Relaxed crystal structures

IrSbTe4 (P63/mmc), relaxed in r2SCAN+rVV10:
{"group": "P6_3/mmc", "cell": {"a": 4.046, "c": 25.93}, "sites": [["Ir", "2a", 0, 0, 0], ["Sb", "2b", 0, 0, 0.25], ["Te", "4f", "1/3", "2/3", 0.0492], ["Te", "4f", "1/3", "2/3", 0.1729]]}

IrSbTe4 (P-3m1), relaxed in r2SCAN+rVV10:
{"group": "P-3m1", "cell": {"a": 4.068, "c": 23.198}, "sites": [["Te", "1a", 0, 0, 0], ["Te", "2d", "1/3", "2/3", 0.0999], ["Ir", "2d", "2/3", "1/3", 0.1583], ["Te", "2c", 0, 0, 0.2117], ["Te", "2d", "1/3", "2/3", 0.3325], ["Sb", "2d", "2/3", "1/3", 0.4098], ["Te", "1b", 0, 0, 0.5]]}

IrSbTe4 (P1), relaxed in r2SCAN+rVV10:
{"group": "P1", "cell": {"a": 6.482, "b": 6.548, "c": 16.988, "alpha": 91.21, "beta": 89.41, "gamma": 89.98}, "sites": [["Ir", "1a", 0.5, 0, 0.094], ["Ir", "1a", 0.0026, 0.4993, 0.0943], ["Ir", "1a", 0.004, -0.0102, 0.9143], ["Ir", "1a", 0.5088, 0.4902, 0.9147], ["Sb", "1a", 0.3734, 0.3661, 0.0523], ["Sb", "1a", 0.1304, 0.8681, 0.0529], ["Sb", "1a", 0.8763, 0.3606, 0.9557], ["Sb", "1a", 0.6342, 0.8615, 0.9553], ["Te", "1a", 0.8717, 0.1323, 0.1431], ["Te", "1a", 0.6263, 0.6343, 0.1421], ["Te", "1a", 0.3775, 0.1215, 0.8666], ["Te", "1a", 0.1379, 0.6206, 0.8672], ["Te", "1a", 0.0379, 0.5278, 0.2502], ["Te", "1a", 0.4344, 0.0251, 0.2516], ["Te", "1a", 0.5551, 0.4963, 0.7557], ["Te", "1a", 0.9807, -0.002, 0.7557], ["Te", "1a", 0.4213, 0.4119, 0.3258], ["Te", "1a", 0.0529, 0.8926, 0.3436], ["Te", "1a", 0.9323, 0.3674, 0.6797], ["Te", "1a", 0.6146, 0.8624, 0.6813], ["Te", "1a", 0.2097, 1.1463, 0.5383], ["Te", "1a", 0.6113, 0.1701, 0.4785], ["Te", "1a", 0.7346, 0.7572, 0.461], ["Te", "1a", 1.1411, 0.5349, 0.4688]]}

IrSbTe4 (Pc), relaxed in r2SCAN+rVV10:
{"group": "Pc", "cell": {"a": 6.448, "b": 15.741, "c": 6.544, "beta": 90.05}, "sites": [["Ir", "2a", 0, 0.1002, 0], ["Ir", "2a", 0.499, 0.1002, 0.5011], ["Sb", "2a", 0.1401, 0.152, 0.3568], ["Sb", "2a", 0.6409, 0.1474, 0.1444], ["Te", "2a", 0.0796, 0.2581, 0.8724], ["Te", "2a", 0.2825, 0.498, 0.769], ["Te", "2a", 0.3776, 0.0539, 0.8786], ["Te", "2a", 0.4279, 0.3049, 0.1089], ["Te", "2a", 0.5723, 0.26, 0.6219], ["Te", "2a", 0.7275, 0.4966, 0.7947], ["Te", "2a", 0.8796, 0.0547, 0.6214], ["Te", "2a", 0.9195, 0.313, 0.3866]]}

IrSbTe4 (P21), relaxed in r2SCAN+rVV10:
{"group": "P2_1", "cell": {"a": 6.48, "b": 6.51, "c": 8.536, "beta": 91.85}, "sites": [["Ir", "2a", 0.752, 0, 0.002], ["Sb", "2a", 0.3774, 0.1287, 0.9443], ["Te", "2a", 0.8828, 0.3626, 0.8893], ["Te", "2a", 0.7948, 0.8658, 0.711], ["Te", "2a", 0.3586, 0.6, 0.7086], ["Te", "2a", 0.2129, -0.006, 0.6383]]}

IrSbTe3 (Pc), no spin, relaxed in r2SCAN+rVV10:
{"group": "Pc", "cell": {"a": 12.461, "b": 6.693, "c": 6.462, "beta": 95.96}, "sites": [["Ir", "2a", 0, 0.2466, 0], ["Ir", "2a", 0.2541, 0.2514, 0.5505], ["Sb", "2a", 0.3155, 0.3981, 0.2051], ["Sb", "2a", 0.9379, 0.1031, 0.6286], ["Te", "2a", 0.0577, 0.3735, 0.39], ["Te", "2a", 0.1969, 0.1261, 0.9176], ["Te", "2a", 0.4513, 0.1178, 0.6775], ["Te", "2a", 0.5135, 0.3657, 0.0174], ["Te", "2a", 0.7369, 0.1416, 0.3756], ["Te", "2a", 0.8052, 0.3819, 0.0545]]}

IrSbTe4 (P1), relaxed in r2SCAN+rVV10:
{"group": "P1", "cell": {"a": 6.554, "b": 6.362, "c": 48.933, "alpha": 85.88, "beta": 90.97, "gamma": 91.46}, "sites": [["Ir", "1a", 0, 0, 0], ["Ir", "1a", 0.5037, 0.5021, -0.001], ["Ir", "1a", 0.5066, -0.0342, 0.0648], ["Ir", "1a", 0.0071, 0.4696, 0.065], ["Ir", "1a", 0.0141, -0.0707, 0.131], ["Ir", "1a", 0.5141, 0.4345, 0.1302], ["Ir", "1a", 0.5216, -0.1063, 0.1959], ["Ir", "1a", 0.0213, 0.3981, 0.1967], ["Ir", "1a", 0.0286, -0.1427, 0.2621], ["Ir", "1a", 0.5295, 0.3612, 0.2619], ["Ir", "1a", 0.538, -0.1795, 0.3271], ["Ir", "1a", 0.0387, 0.3225, 0.3276], ["Sb", "1a", 0.1422, 0.6479, 0.9868], ["Sb", "1a", 0.626, 0.8739, 0.0157], ["Sb", "1a", 0.1348, 0.8529, 0.0487], ["Sb", "1a", 0.6418, 0.5881, 0.0816], ["Sb", "1a", 0.1449, 0.5698, 0.1138], ["Sb", "1a", 0.6463, 0.7954, 0.1476], ["Sb", "1a", 0.1496, 0.7783, 0.1795], ["Sb", "1a", 0.6563, 0.5155, 0.2133], ["Sb", "1a", 0.16, 0.4975, 0.2454], ["Sb", "1a", 0.661, 0.726, 0.2785], ["Sb", "1a", 0.1598, 0.7119, 0.3112], ["Sb", "1a", 0.6823, 0.4541, 0.3407], ["Te", "1a", 0.3703, 0.1359, 0.9804], ["Te", "1a", 0.8733, 0.3652, 0.0153], ["Te", "1a", 0.3816, 0.3526, 0.0486], ["Te", "1a", 0.8842, 0.0803, 0.0815], ["Te", "1a", 0.3894, 0.061, 0.1145], ["Te", "1a", 0.8902, 0.3008, 0.1469], ["Te", "1a", 0.3941, 0.2829, 0.1801], ["Te", "1a", 0.9002, 0.0075, 0.2125], ["Te", "1a", 0.403, -0.0103, 0.2456], ["Te", "1a", 0.9065, 0.2259, 0.2783], ["Te", "1a", 0.4071, 0.2032, 0.3119], ["Te", "1a", 0.9121, -0.063, 0.3465], ["Te", "1a", 0.8606, 0.0785, 0.9486], ["Te", "1a", 0.6047, 0.6607, 0.9492], ["Te", "1a", 0.9919, 0.5264, 0.9352], ["Te", "1a", 0.399, -0.153, 0.3776], ["Te", "1a", 0.1539, 0.4297, 0.3772], ["Te", "1a", 0.5472, 0.2736, 0.3929], ["Te", "1a", 0.9644, 0.036, 0.4195], ["Te", "1a", 0.0954, 0.3535, 0.4559], ["Te", "1a", 0.7986, 0.6887, 0.4525], ["Te", "1a", 0.4437, 0.0107, 0.4677], ["Te", "1a", 0.6024, 0.3158, 0.5034], ["Te", "1a", 0.3032, 0.6561, 0.5027], ["Te", "1a", 0.9512, -0.019, 0.5125], ["Te", "1a", 0.1033, 0.2888, 0.5492], ["Te", "1a", 0.8088, 0.6308, 0.5486], ["Te", "1a", 0.4562, -0.0462, 0.5609], ["Te", "1a", 0.6083, 0.2646, 0.597], ["Te", "1a", 0.3127, 0.6018, 0.5965], ["Te", "1a", 0.9598, -0.0741, 0.6088], ["Te", "1a", 0.113, 0.2364, 0.6447], ["Te", "1a", 0.816, 0.5735, 0.6443], ["Te", "1a", 0.4654, -0.1004, 0.6564], ["Te", "1a", 0.6189, 0.2141, 0.6923], ["Te", "1a", 0.32, 0.5471, 0.6919], ["Te", "1a", 0.9681, -0.1293, 0.7038], ["Te", "1a", 0.1229, 0.1855, 0.7397], ["Te", "1a", 0.8247, 0.5178, 0.7392], ["Te", "1a", 0.4723, -0.1575, 0.7509], ["Te", "1a", 0.6223, 0.154, 0.7865], ["Te", "1a", 0.3301, 0.4864, 0.7866], ["Te", "1a", 0.9994, -0.1772, 0.8035], ["Te", "1a", 0.1332, 0.197, 0.8399], ["Te", "1a", 0.8128, 0.4779, 0.8317], ["Te", "1a", 0.5924, -0.0328, 0.8673], ["Te", "1a", 0.5075, 0.2818, 0.9021], ["Te", "1a", 0.3128, 0.5994, 0.8683]]}

IrSbTe4 (P21/c), relaxed in r2SCAN+rVV10:
{"group": "P2_1/c", "cell": {"a": 6.494, "b": 6.523, "c": 16.421, "beta": 93.74}, "sites": [["Ir", "4e", 0.2469, 0.1365, 0.2481], ["Sb", "4e", 0.6158, 0.0066, 0.2205], ["Te", "4e", 0.1013, 0.7735, 0.193], ["Te", "4e", 0.1661, 0.2756, 0.0968], ["Te", "4e", 0.6056, 0.5308, 0.1028], ["Te", "4e", 0.741, 0.1381, 0.06]]}

IrSbTe4 (P-1), relaxed in r2SCAN+rVV10:
{"group": "P-1", "cell": {"a": 6.5, "b": 6.511, "c": 8.825, "alpha": 78.81, "beta": 72.32, "gamma": 92.53}, "sites": [["Ir", "1b", 0, 0, 0.5], ["Ir", "1h", 0.5, 0.5, 0.5], ["Sb", "2i", 0.3869, 0.8778, 0.4307], ["Te", "2i", 0.9184, 0.6589, 0.3911], ["Te", "2i", 0.0864, 0.2256, 0.1978], ["Te", "2i", 0.5056, 0.4669, 0.2039], ["Te", "2i", 0.6788, 0.0988, 0.119]]}

IrSbTe4 (Pca21), relaxed in r2SCAN+rVV10:
{"group": "Pca2_1", "cell": {"a": 6.45, "b": 47.449, "c": 6.413}, "sites": [["Ir", "4a", 0.0002, 0.169, 0], ["Ir", "4a", 0.0015, 0.1013, 0.4978], ["Ir", "4a", 0.0021, 0.9658, 0.4977], ["Sb", "4a", 0.1291, 0.9486, 0.8687], ["Sb", "4a", 0.1302, 0.084, 0.8677], ["Sb", "4a", 0.1408, 0.8146, 0.8603], ["Te", "4a", 0.1118, 0.7616, 0.0741], ["Te", "4a", 0.1225, 0.1529, 0.6223], ["Te", "4a", 0.1228, 0.8821, 0.6199], ["Te", "4a", 0.1243, 0.0171, 0.6204], ["Te", "4a", 0.1286, 0.2216, 0.9224], ["Te", "4a", 0.2482, 0.3011, 0.2442], ["Te", "4a", 0.2494, 0.3675, 0.2543], ["Te", "4a", 0.2494, 0.6313, 0.2548], ["Te", "4a", 0.2489, 0.6977, 0.2424], ["Te", "4a", 0.2499, 0.431, 0.2604], ["Te", "4a", 0.2499, 0.4999, 0.7628], ["Te", "4a", 0.2497, 0.5679, 0.7609]]}

IrSbTe4 (Pc), relaxed in r2SCAN+rVV10:
{"group": "Pc", "cell": {"a": 6.416, "b": 47.834, "c": 6.426, "beta": 89.79}, "sites": [["Ir", "2a", 0, 0.0333, 0.5], ["Ir", "2a", 0.5048, 0.0339, 0.0003], ["Ir", "2a", -0.0001, 0.101, -0.0002], ["Ir", "2a", 0.5042, 0.1006, 0.5008], ["Ir", "2a", 0.001, 0.1676, 0.4966], ["Ir", "2a", 0.4996, 0.1677, -0.0006], ["Sb", "2a", 0.8728, 0.0163, 0.1299], ["Sb", "2a", 0.6317, 0.0509, 0.6297], ["Sb", "2a", 0.6326, 0.0835, 0.1304], ["Sb", "2a", 0.8746, 0.1177, 0.6289], ["Sb", "2a", 0.8735, 0.1513, 0.1254], ["Sb", "2a", 0.6403, 0.182, 0.6384], ["Te", "2a", 0.3797, 0.017, 0.3777], ["Te", "2a", 0.1253, 0.0502, 0.8771], ["Te", "2a", 0.1261, 0.084, 0.3759], ["Te", "2a", 0.379, 0.1171, 0.8789], ["Te", "2a", 0.3757, 0.1515, 0.3754], ["Te", "2a", 0.1278, 0.1843, 0.8688], ["Te", "2a", 0.0929, 0.2193, 0.3607], ["Te", "2a", 0.5404, 0.2222, 0.1037], ["Te", "2a", 0.4551, 0.2351, 0.5875], ["Te", "2a", 0.8997, 0.244, 0.8747], ["Te", "2a", 0.2685, 0.3001, 0.321], ["Te", "2a", 0.2705, 0.3029, 0.8239], ["Te", "2a", 0.7675, 0.303, 0.3275], ["Te", "2a", 0.7684, 0.3019, 0.8301], ["Te", "2a", 0.2583, 0.3685, 0.3252], ["Te", "2a", 0.2586, 0.3692, 0.8248], ["Te", "2a", 0.7579, 0.368, 0.3263], ["Te", "2a", 0.7569, 0.3694, 0.8259], ["Te", "2a", 0.2526, 0.431, 0.3269], ["Te", "2a", 0.2523, 0.432, 0.8272], ["Te", "2a", 0.7524, 0.4319, 0.3268], ["Te", "2a", 0.7518, 0.4343, 0.8266], ["Te", "2a", 0.2509, 0.4987, 0.3282], ["Te", "2a", 0.7497, 0.5017, 0.3278]]}

IrSbTe4 (P-1), relaxed in r2SCAN+rVV10:
{"group": "P-1", "cell": {"a": 6.378, "b": 6.509, "c": 9.497, "alpha": 109.65, "beta": 73.06, "gamma": 90.46}, "sites": [["Ir", "1b", 0, 0, 0.5], ["Ir", "1h", 0.5, 0.5, 0.5], ["Sb", "2i", 0.1499, 0.2751, 0.0799], ["Te", "2i", 0.1664, 0.5952, 0.4173], ["Te", "2i", 0.4223, 0.0801, 0.4018], ["Te", "2i", 0.0626, 0.9096, 0.1886], ["Te", "2i", 0.705, 0.442, 0.1955]]}

IrSbTe4 (P21/m), relaxed in r2SCAN+rVV10:
{"group": "P2_1/m", "cell": {"a": 5.296, "b": 8.241, "c": 8.605, "beta": 93.69}, "sites": [["Ir", "2a", 0, 0, 0], ["Sb", "2e", 0.7119, 0.25, 0.931], ["Te", "2e", 0.7157, 0.75, 0.8881], ["Te", "4f", 0.1302, -0.014, 0.706], ["Te", "2e", 0.4316, 0.25, 0.6332]]}

IrSbTe4 (P1), relaxed in r2SCAN+rVV10:
{"group": "P1", "cell": {"a": 4.111, "b": 6.329, "c": 78.369, "alpha": 90.85, "beta": 88.55, "gamma": 89.96}, "sites": [["Ir", "1a", 0, 0, 0], ["Ir", "1a", 0.4823, 0.5091, 0.0341], ["Ir", "1a", -0.0341, 0.0146, 0.0679], ["Ir", "1a", 0.4499, 0.5211, 0.1014], ["Ir", "1a", -0.0665, 0.0273, 0.1354], ["Ir", "1a", 0.4174, 0.5337, 0.1689], ["Ir", "1a", -0.0991, 0.0399, 0.203], ["Ir", "1a", 0.3848, 0.546, 0.2364], ["Ir", "1a", -0.1319, 0.0523, 0.2705], ["Ir", "1a", 0.3525, 0.5585, 0.304], ["Ir", "1a", -0.1654, 0.0653, 0.338], ["Ir", "1a", 0.3115, 0.5674, 0.3716], ["Sb", "1a", -0.0106, 0.3739, 0.0151], ["Sb", "1a", -0.0411, 0.3838, 0.0829], ["Sb", "1a", -0.0736, 0.3965, 0.1505], ["Sb", "1a", -0.1063, 0.4088, 0.218], ["Sb", "1a", -0.1388, 0.4211, 0.2856], ["Sb", "1a", -0.1839, 0.4347, 0.3531], ["Sb", "1a", 0.4909, 0.8681, 0.0182], ["Sb", "1a", 0.4572, 0.8838, 0.0862], ["Sb", "1a", 0.4247, 0.8967, 0.1537], ["Sb", "1a", 0.3922, 0.9092, 0.2213], ["Sb", "1a", 0.3593, 0.922, 0.2889], ["Sb", "1a", 0.3317, 0.9348, 0.3566], ["Te", "1a", 0.0184, 0.6266, 0.9853], ["Te", "1a", -0.0268, 0.6392, 0.0532], ["Te", "1a", -0.0595, 0.6512, 0.1207], ["Te", "1a", -0.092, 0.6637, 0.1882], ["Te", "1a", -0.1246, 0.676, 0.2558], ["Te", "1a", -0.1569, 0.6894, 0.3233], ["Te", "1a", 0.4753, 0.1376, 0.0483], ["Te", "1a", 0.4427, 0.15, 0.116], ["Te", "1a", 0.4102, 0.1627, 0.1836], ["Te", "1a", 0.3775, 0.1751, 0.2511], ["Te", "1a", 0.3431, 0.1878, 0.3187], ["Te", "1a", 0.1736, 0.2079, 0.3852], ["Te", "1a", -0.2092, 0.7113, 0.3909], ["Te", "1a", 0.5086, 1.1438, 0.4161], ["Te", "1a", 0.6501, 0.558, 0.4237], ["Te", "1a", -0.0799, 0.6876, 0.4782], ["Te", "1a", 0.937, 1.0148, 0.4535], ["Te", "1a", 0.5034, 0.3537, 0.4657], ["Te", "1a", 0.982, 0.3784, 0.5146], ["Te", "1a", 0.4037, 1.0391, 0.5022], ["Te", "1a", 0.8763, 0.0609, 0.5511], ["Te", "1a", 0.3931, 0.7151, 0.5273], ["Te", "1a", 0.8649, 0.7372, 0.5763], ["Te", "1a", 0.4565, 0.4, 0.5635], ["Te", "1a", 0.9287, 0.4229, 0.6124], ["Te", "1a", 0.348, 1.0838, 0.6], ["Te", "1a", 0.8199, 0.1068, 0.6488], ["Te", "1a", 0.3363, 0.7605, 0.6252], ["Te", "1a", 0.8082, 0.7833, 0.6741], ["Te", "1a", 0.4006, 0.4458, 0.6613], ["Te", "1a", 0.873, 0.4687, 0.7102], ["Te", "1a", 0.2803, 0.8063, 0.723], ["Te", "1a", 1.2923, 0.1298, 0.6977], ["Te", "1a", 0.3452, 0.4911, 0.7591], ["Te", "1a", 0.7531, 0.8289, 0.7719], ["Te", "1a", 0.7647, 0.1525, 0.7466], ["Te", "1a", 0.8181, 0.5148, 0.8079], ["Te", "1a", 0.2253, 0.8523, 0.8207], ["Te", "1a", 1.238, 0.1758, 0.7954], ["Te", "1a", 0.2876, 0.5357, 0.8569], ["Te", "1a", 0.697, 0.8729, 0.8696], ["Te", "1a", 0.7089, 0.1986, 0.8444], ["Te", "1a", 0.7574, 0.5602, 0.9057], ["Te", "1a", 0.1529, 0.902, 0.9185], ["Te", "1a", 1.1828, 0.222, 0.8932], ["Te", "1a", 0.611, 0.3098, 0.9463], ["Te", "1a", 0.5597, 0.7355, 0.9549], ["Te", "1a", 0.5138, 0.1321, 0.9805]]}

IrSbTe4 (P1), relaxed in r2SCAN+rVV10:
{"group": "P1", "cell": {"a": 4.092, "b": 5.349, "c": 101.232, "alpha": 89.26, "beta": 89.97, "gamma": 90}, "sites": [["Ir", "1a", 0, 0, 0], ["Ir", "1a", 0.4997, 0.4874, 0.0316], ["Ir", "1a", -0.0007, -0.0147, 0.0632], ["Ir", "1a", 0.4989, 0.4717, 0.0947], ["Ir", "1a", -0.0015, -0.0302, 0.1263], ["Ir", "1a", 0.4981, 0.4561, 0.1578], ["Ir", "1a", -0.0023, -0.0457, 0.1894], ["Ir", "1a", 0.4973, 0.4406, 0.2209], ["Ir", "1a", -0.0031, -0.0612, 0.2525], ["Ir", "1a", 0.4965, 0.425, 0.284], ["Ir", "1a", -0.0039, -0.0767, 0.3156], ["Ir", "1a", 0.4957, 0.4094, 0.3471], ["Ir", "1a", -0.0047, -0.0977, 0.3786], ["Sb", "1a", 0.5001, 0.2687, 0.9915], ["Sb", "1a", -0.0002, 0.2176, 0.0231], ["Sb", "1a", 0.4994, 0.2593, 0.0546], ["Sb", "1a", -0.001, 0.2018, 0.0862], ["Sb", "1a", 0.4986, 0.2439, 0.1178], ["Sb", "1a", -0.0018, 0.1861, 0.1493], ["Sb", "1a", 0.4978, 0.2285, 0.1809], ["Sb", "1a", -0.0026, 0.1704, 0.2124], ["Sb", "1a", 0.497, 0.2132, 0.244], ["Sb", "1a", -0.0034, 0.1547, 0.2756], ["Sb", "1a", 0.4962, 0.1978, 0.3071], ["Sb", "1a", -0.0043, 0.1389, 0.3387], ["Sb", "1a", 0.4954, 0.1818, 0.3703], ["Te", "1a", 0.4999, 0.7089, 0.008], ["Te", "1a", -0.0004, 0.7741, 0.0396], ["Te", "1a", 0.4992, 0.6943, 0.0711], ["Te", "1a", -0.0012, 0.7588, 0.1027], ["Te", "1a", 0.4984, 0.6788, 0.1342], ["Te", "1a", -0.002, 0.7432, 0.1658], ["Te", "1a", 0.4976, 0.6633, 0.1974], ["Te", "1a", -0.0028, 0.7275, 0.2289], ["Te", "1a", 0.4968, 0.648, 0.2605], ["Te", "1a", -0.0036, 0.7118, 0.292], ["Te", "1a", 0.496, 0.6326, 0.3236], ["Te", "1a", -0.0044, 0.6953, 0.3551], ["Te", "1a", 0.4952, 0.6146, 0.3868], ["Te", "1a", -0.0021, 0.1105, 0.4022], ["Te", "1a", 0.5003, 0.4714, 0.4182], ["Te", "1a", -0.0027, 0.8311, 0.4288], ["Te", "1a", 0.4973, 0.2031, 0.4446], ["Te", "1a", 1.0019, 0.5536, 0.4585], ["Te", "1a", 0.4965, 0.8641, 0.4712], ["Te", "1a", 0.0129, 0.232, 0.4928], ["Te", "1a", 0.5296, 0.5766, 0.5057], ["Te", "1a", 0.014, 0.93, 0.5159], ["Te", "1a", 0.5148, 0.3154, 0.5386], ["Te", "1a", 1.0283, 0.6678, 0.5498], ["Te", "1a", 0.5133, 1.0147, 0.5615], ["Te", "1a", 0.0176, 0.4234, 0.5854], ["Te", "1a", 0.5333, 0.772, 0.597], ["Te", "1a", 0.0179, 1.1229, 0.6081], ["Te", "1a", 0.5157, 0.5195, 0.6319], ["Te", "1a", 1.0278, 0.8704, 0.6431], ["Te", "1a", 0.5151, 1.2197, 0.6546], ["Te", "1a", 0.0137, 0.3232, 0.7012], ["Te", "1a", 0.0141, 0.6236, 0.6785], ["Te", "1a", -0.4754, 0.9735, 0.6898], ["Te", "1a", 0.5128, -0.2722, 0.7251], ["Te", "1a", 1.0221, 0.077, 0.7366], ["Te", "1a", 0.5127, 0.4282, 0.7478], ["Te", "1a", 0.0129, -0.1761, 0.7716], ["Te", "1a", 0.5214, 0.1749, 0.7827], ["Te", "1a", 0.0121, 0.5234, 0.7943], ["Te", "1a", 0.5066, -0.0697, 0.8182], ["Te", "1a", 1.0111, 0.2766, 0.8299], ["Te", "1a", 0.5065, 0.6289, 0.8412], ["Te", "1a", 0.0057, 0.0114, 0.8635], ["Te", "1a", 0.5093, 0.3656, 0.8735], ["Te", "1a", 0.0051, 0.7097, 0.8867], ["Te", "1a", 0.502, 0.0645, 0.9073], ["Te", "1a", 1.0032, 0.3644, 0.9205], ["Te", "1a", 0.5017, 0.7053, 0.935], ["Te", "1a", 0.0019, 0.0661, 0.9496], ["Te", "1a", 0.5021, 0.4121, 0.9619], ["Te", "1a", 0.0012, 0.7808, 0.9765]]}

IrSbTe4 (P1), relaxed in r2SCAN+rVV10:
{"group": "P1", "cell": {"a": 4.12, "b": 6.342, "c": 84.556, "alpha": 91.89, "beta": 90.5, "gamma": 89.97}, "sites": [["Ir", "1a", 0.498, 0.49, 0.9688], ["Ir", "1a", 0.0193, -0.0098, 0.0004], ["Ir", "1a", 0.5247, 0.5042, 0.0313], ["Ir", "1a", 0.0302, 0.0179, 0.0629], ["Ir", "1a", 0.5358, 0.5316, 0.0938], ["Ir", "1a", 0.0414, 0.0454, 0.1254], ["Ir", "1a", 0.5469, 0.559, 0.1563], ["Ir", "1a", 0.0525, 0.0729, 0.1878], ["Ir", "1a", 0.558, 0.5865, 0.2188], ["Ir", "1a", 0.0634, 0.1004, 0.2503], ["Ir", "1a", 0.5695, 0.614, 0.2813], ["Ir", "1a", 0.0737, 0.1284, 0.3128], ["Ir", "1a", 0.5721, 0.6379, 0.3438], ["Sb", "1a", 0.3263, 0.8367, 0.9556], ["Sb", "1a", 0.0216, 0.3609, 0.0144], ["Sb", "1a", 0.0328, 0.3901, 0.0768], ["Sb", "1a", 0.0439, 0.4175, 0.1393], ["Sb", "1a", 0.055, 0.4449, 0.2018], ["Sb", "1a", 0.0663, 0.4723, 0.2643], ["Sb", "1a", 0.0647, 0.501, 0.3267], ["Sb", "1a", 0.5213, 0.8642, 0.0173], ["Sb", "1a", 0.5333, 0.8913, 0.0798], ["Sb", "1a", 0.5445, 0.9188, 0.1423], ["Sb", "1a", 0.5556, 0.9463, 0.2048], ["Sb", "1a", 0.5666, 0.9741, 0.2673], ["Sb", "1a", 0.5827, 1.002, 0.33], ["Te", "1a", 0.0013, 0.6118, 0.9869], ["Te", "1a", 0.0277, 0.6387, 0.0492], ["Te", "1a", 0.0389, 0.6661, 0.1117], ["Te", "1a", 0.05, 0.6935, 0.1742], ["Te", "1a", 0.0612, 0.721, 0.2367], ["Te", "1a", 0.0726, 0.7494, 0.2992], ["Te", "1a", 0.5222, 0.1101, 0.9822], ["Te", "1a", 0.527, 0.1366, 0.045], ["Te", "1a", 0.5381, 0.1642, 0.1074], ["Te", "1a", 0.5492, 0.1916, 0.1699], ["Te", "1a", 0.5602, 0.2192, 0.2324], ["Te", "1a", 0.5697, 0.2469, 0.2949], ["Te", "1a", 0.4426, 0.2822, 0.3564], ["Te", "1a", 1.0644, 0.786, 0.3616], ["Te", "1a", 0.7973, 0.2254, 0.385], ["Te", "1a", 0.9486, 0.6396, 0.3921], ["Te", "1a", 0.2638, 0.0959, 0.4195], ["Te", "1a", 0.8404, 0.4373, 0.4309], ["Te", "1a", 0.2629, 0.7742, 0.4424], ["Te", "1a", 0.7636, 0.1301, 0.4646], ["Te", "1a", 0.3515, 0.4717, 0.4761], ["Te", "1a", 0.7692, 0.8111, 0.4878], ["Te", "1a", 0.2692, 0.1616, 0.5098], ["Te", "1a", 0.8591, 0.503, 0.5214], ["Te", "1a", 0.2741, 0.8432, 0.5332], ["Te", "1a", 0.7741, 0.1945, 0.555], ["Te", "1a", 0.3643, 0.536, 0.5666], ["Te", "1a", 0.7786, 0.8763, 0.5784], ["Te", "1a", 0.2792, 0.2275, 0.6002], ["Te", "1a", 0.8697, 0.5689, 0.6118], ["Te", "1a", 0.2837, 0.9093, 0.6236], ["Te", "1a", 0.7849, 0.2605, 0.6454], ["Te", "1a", 0.3753, 0.6018, 0.6571], ["Te", "1a", 0.7893, 0.9423, 0.6688], ["Te", "1a", 0.2911, 0.2935, 0.6907], ["Te", "1a", 0.8814, 0.6347, 0.7023], ["Te", "1a", 0.2954, 0.9753, 0.714], ["Te", "1a", 0.7978, 0.3264, 0.7359], ["Te", "1a", 0.3878, 0.6675, 0.7475], ["Te", "1a", 0.802, 1.0081, 0.7592], ["Te", "1a", 0.3051, 0.3592, 0.7811], ["Te", "1a", 0.8945, 0.7002, 0.7928], ["Te", "1a", 0.3088, 1.0408, 0.8045], ["Te", "1a", 0.812, 0.3926, 0.8264], ["Te", "1a", 0.4, 0.7328, 0.838], ["Te", "1a", 0.8158, 0.0732, 0.8497], ["Te", "1a", 0.32, 0.4235, 0.872], ["Te", "1a", 0.9059, 0.7617, 0.8834], ["Te", "1a", 0.3243, 0.1038, 0.8952], ["Te", "1a", 0.9219, 0.5029, 0.9202], ["Te", "1a", 0.703, 0.903, 0.9281], ["Te", "1a", 0.9872, 0.3456, 0.9511]]}

IrSbTe4 (P-1), relaxed in r2SCAN+rVV10:
{"group": "P-1", "cell": {"a": 6.907, "b": 7.06, "c": 8.307, "alpha": 89.46, "beta": 72.88, "gamma": 61.66}, "sites": [["Ir", "2i", 0.0022, 0.248, 0.1184], ["Sb", "2i", 0.0021, 0.7476, 0.3784], ["Te", "2i", 0.2479, 0.318, 0.8344], ["Te", "2i", 0.2516, 0.8123, 0.0445], ["Te", "2i", 0.2816, 0.2579, 0.2774], ["Te", "2i", 0.2749, 0.7724, 0.5871]]}

IrTe2 (P-3m1), no spin, relaxed in r2SCAN+rVV10:
{"group": "P-3m1", "cell": {"a": 3.942, "c": 5.427}, "sites": [["Ir", "1a", 0, 0, 0], ["Te", "2d", "1/3", "2/3", 0.2519]]}

SbTe2 (P-3m1), no spin, relaxed in r2SCAN+rVV10:
{"group": "P-3m1", "cell": {"a": 4.124, "c": 6.479}, "sites": [["Sb", "1a", 0, 0, 0], ["Te", "2d", "1/3", "2/3", 0.2858]]}
